Relaxed surfaces of Zr4AlN2 (P63/mmc)

Miller indices refer to the conventional cell with roughly a = 3.3 Å, c = 24.8 Å. A slab's termination, or an adsorbate's site, needn't be the most stable one. Unless it was free, the lattice is the bulk crystal's, which may come from another functional.

A (0001) slab (2 Al, 4 N and 8 Zr atoms, net moment 2.1 μB), relaxed in r2SCAN:
14
Lattice="3.2579 0 0 -1.629 2.8215 0 0 0 37.2399" pbc="T T F"
Zr 0 1.881 7.533
N 1.629 0.94 8.789
Zr 0 0 10.044
Al 0 1.881 12.374
Zr 0 0 14.706
N 1.629 0.94 15.945
Zr 0 1.881 17.243
Zr 1.629 0.94 19.997
N 0 1.881 21.295
Zr 0 0 22.534
Al 1.629 0.94 24.866
Zr 0 0 27.196
N 0 1.881 28.451
Zr 1.629 0.94 29.707

A (0001) slab with O added as an adsorbate (8 Al, 16 N, 1 O and 32 Zr atoms, net moment 6.6 μB), relaxed in r2SCAN with the first 28 atoms held:
57
Lattice="6.5159 0 0 -3.2579 5.6429 0 0 0 37.2399" pbc="T T F"
Zr 0 1.881 6.283
Zr 3.258 1.881 6.283
Zr -1.629 4.702 6.283
Zr 1.629 4.702 6.283
N 1.629 0.94 7.539
N 4.887 0.94 7.539
N 0 3.762 7.539
N 3.258 3.762 7.539
Zr 0 0 8.794
Zr 3.258 0 8.794
Zr -1.629 2.821 8.794
Zr 1.629 2.821 8.794
Al 0 1.881 11.124
Al 3.258 1.881 11.124
Al -1.629 4.702 11.124
Al 1.629 4.702 11.124
Zr 0 0 13.456
Zr 3.258 0 13.456
Zr -1.629 2.821 13.456
Zr 1.629 2.821 13.456
N 1.629 0.94 14.695
N 4.887 0.94 14.695
N 0 3.762 14.695
N 3.258 3.762 14.695
Zr 0 1.881 15.993
Zr 3.258 1.881 15.993
Zr -1.629 4.702 15.993
Zr 1.629 4.702 15.993
Zr 1.628 0.94 18.756
Zr 4.887 0.94 18.756
Zr 0 3.762 18.756
Zr 3.258 3.763 18.756
N 3.258 1.881 20.047
N 0 1.879 20.051
N -1.63 4.703 20.051
N 1.63 4.703 20.051
Zr 0 0 21.293
Zr 3.258 0 21.286
Zr -1.629 2.821 21.286
Zr 1.629 2.821 21.286
Al 1.651 0.953 23.62
Al 4.865 0.953 23.62
Al 3.258 3.737 23.62
Al 0 3.762 23.625
Zr 0 0 25.923
Zr 3.258 0.013 25.955
Zr 1.64 2.815 25.955
Zr 4.876 2.815 25.955
N 0 1.844 27.219
N 3.258 1.881 27.202
N -1.661 4.721 27.219
N 1.661 4.721 27.219
Zr 0 3.762 28.379
Zr 1.594 0.92 28.521
Zr 4.922 0.92 28.521
Zr 3.258 3.803 28.521
O 0 0 29.565

A (0001) slab (8 Al, 16 N and 32 Zr atoms, net moment 7.6 μB), relaxed in r2SCAN with the first 28 atoms held:
56
Lattice="6.5159 0 0 -3.2579 5.6429 0 0 0 37.2399" pbc="T T F"
Zr 0 1.881 6.283
Zr 3.258 1.881 6.283
Zr -1.629 4.702 6.283
Zr 1.629 4.702 6.283
N 1.629 0.94 7.539
N 4.887 0.94 7.539
N 0 3.762 7.539
N 3.258 3.762 7.539
Zr 0 0 8.794
Zr 3.258 0 8.794
Zr -1.629 2.821 8.794
Zr 1.629 2.821 8.794
Al 0 1.881 11.124
Al 3.258 1.881 11.124
Al -1.629 4.702 11.124
Al 1.629 4.702 11.124
Zr 0 0 13.456
Zr 3.258 0 13.456
Zr -1.629 2.821 13.456
Zr 1.629 2.821 13.456
N 1.629 0.94 14.695
N 4.887 0.94 14.695
N 0 3.762 14.695
N 3.258 3.762 14.695
Zr 0 1.881 15.993
Zr 3.258 1.881 15.993
Zr -1.629 4.702 15.993
Zr 1.629 4.702 15.993
Zr 1.629 0.94 18.756
Zr 4.887 0.94 18.756
Zr 0 3.762 18.757
Zr 3.258 3.762 18.756
N 0 1.88 20.051
N 3.258 1.881 20.051
N -1.629 4.703 20.051
N 1.629 4.703 20.051
Zr 0 0 21.289
Zr 3.258 -0.001 21.29
Zr -1.628 2.822 21.29
Zr 1.628 2.822 21.29
Al 1.63 0.941 23.622
Al 4.886 0.941 23.622
Al 0 3.762 23.621
Al 3.258 3.761 23.622
Zr 0 0 25.951
Zr -1.628 2.822 25.953
Zr 1.628 2.822 25.953
Zr 0 5.642 25.953
N 0 1.882 27.205
N 3.258 1.881 27.207
N -1.628 4.702 27.205
N 1.628 4.702 27.205
Zr 1.627 0.939 28.465
Zr 4.889 0.939 28.465
Zr 0 3.762 28.459
Zr 3.258 3.764 28.465
